Relaxed surfaces of VN (P-6m2)

Miller indices refer to the conventional cell with roughly a = 2.7 Å, c = 2.6 Å. A slab's termination, or an adsorbate's site, needn't be the most stable one. Unless it was free, the lattice is the bulk crystal's, which may come from another functional.

A (10-10) slab (4 N and 4 V atoms), relaxed in RPBE with the first 4 atoms held:
8
Lattice="2.6603 0 0 0 2.7564 0 0 0 22.517" pbc="T T F"
V 0 0 6.085
N 1.33 1.378 6.774
V 0 1.378 8.417
N 1.33 0 9.213
V 0 0 10.816
N 1.33 1.378 11.595
V 0 1.378 13.258
N 1.33 0 13.854

A (10-10) slab with N added as an adsorbate (25 N and 24 V atoms), relaxed in RPBE with the first 24 atoms held:
49
Lattice="2.6603 5.5128 0 -5.3207 5.5128 0 0 0 22.517" pbc="T T F"
N -1.33 2.756 6.166
N 1.33 2.756 6.166
N -3.991 5.513 6.166
N -1.33 5.513 6.166
N 1.33 5.513 6.166
N -1.33 8.269 6.166
V 0 1.378 6.763
V -2.66 4.135 6.763
V 0 4.135 6.763
V -2.66 6.891 6.763
V 0 6.891 6.763
V -2.66 9.647 6.763
N -1.33 1.378 8.417
N -3.991 4.135 8.417
N -1.33 4.135 8.417
N 1.33 4.135 8.417
N -3.991 6.891 8.417
N -1.33 6.891 8.417
V 0 0 9.213
V -2.66 2.756 9.213
V 0 2.756 9.213
V -2.66 5.513 9.213
V 0 5.513 9.213
V -2.66 8.269 9.213
N -1.321 2.761 10.795
N -3.985 5.494 10.845
N -1.333 5.512 10.827
N 1.321 5.508 10.795
N -3.987 8.27 10.827
N -1.336 8.288 10.845
V 0.008 1.369 11.575
V -2.633 4.141 11.596
V -2.66 6.891 11.642
V -0.008 6.901 11.575
V -2.688 9.641 11.596
V 0 4.135 11.654
N -1.33 1.378 12.989
N -1.351 4.107 13.306
N 1.351 4.162 13.306
N -4.013 6.851 13.353
N -1.308 6.931 13.353
V -2.781 5.379 13.902
V -2.54 8.403 13.902
V -0.073 2.666 13.985
V 0.073 5.603 13.985
V -2.578 2.69 14.097
V 2.578 5.58 14.097
N -3.991 4.135 14.731
N -1.33 1.378 15.118

A (10-10) slab (24 N and 24 V atoms), relaxed in RPBE with the first 24 atoms held:
48
Lattice="2.6603 5.5128 0 -5.3207 5.5128 0 0 0 22.517" pbc="T T F"
N -1.33 2.756 6.166
N 1.33 2.756 6.166
N -3.991 5.513 6.166
N -1.33 5.513 6.166
N 1.33 5.513 6.166
N -1.33 8.269 6.166
V 0 1.378 6.763
V -2.66 4.135 6.763
V 0 4.135 6.763
V -2.66 6.891 6.763
V 0 6.891 6.763
V -2.66 9.647 6.763
N -1.33 1.378 8.417
N -3.991 4.135 8.417
N -1.33 4.135 8.417
N 1.33 4.135 8.417
N -3.991 6.891 8.417
N -1.33 6.891 8.417
V 0 0 9.213
V -2.66 2.756 9.213
V 0 2.756 9.213
V -2.66 5.513 9.213
V 0 5.513 9.213
V -2.66 8.269 9.213
N -1.328 2.749 10.846
N 1.332 2.779 10.814
N -3.986 5.507 10.803
N -1.332 5.49 10.814
N 1.328 5.52 10.846
N -1.335 8.275 10.803
V 0.031 1.386 11.567
V -2.673 4.124 11.624
V 0 4.135 11.638
V -2.66 6.891 11.589
V -0.031 6.883 11.567
V -2.648 9.658 11.624
N -4.007 6.906 13.189
N -1.314 6.876 13.189
N -3.991 4.135 13.253
N -1.345 4.111 13.407
N 1.345 4.158 13.406
V -0.031 0.085 13.949
V -0.064 2.668 13.935
V -2.691 5.573 13.914
V 0.064 5.602 13.935
V -2.63 8.209 13.914
V 0.031 8.184 13.949
N -1.33 1.378 14.689
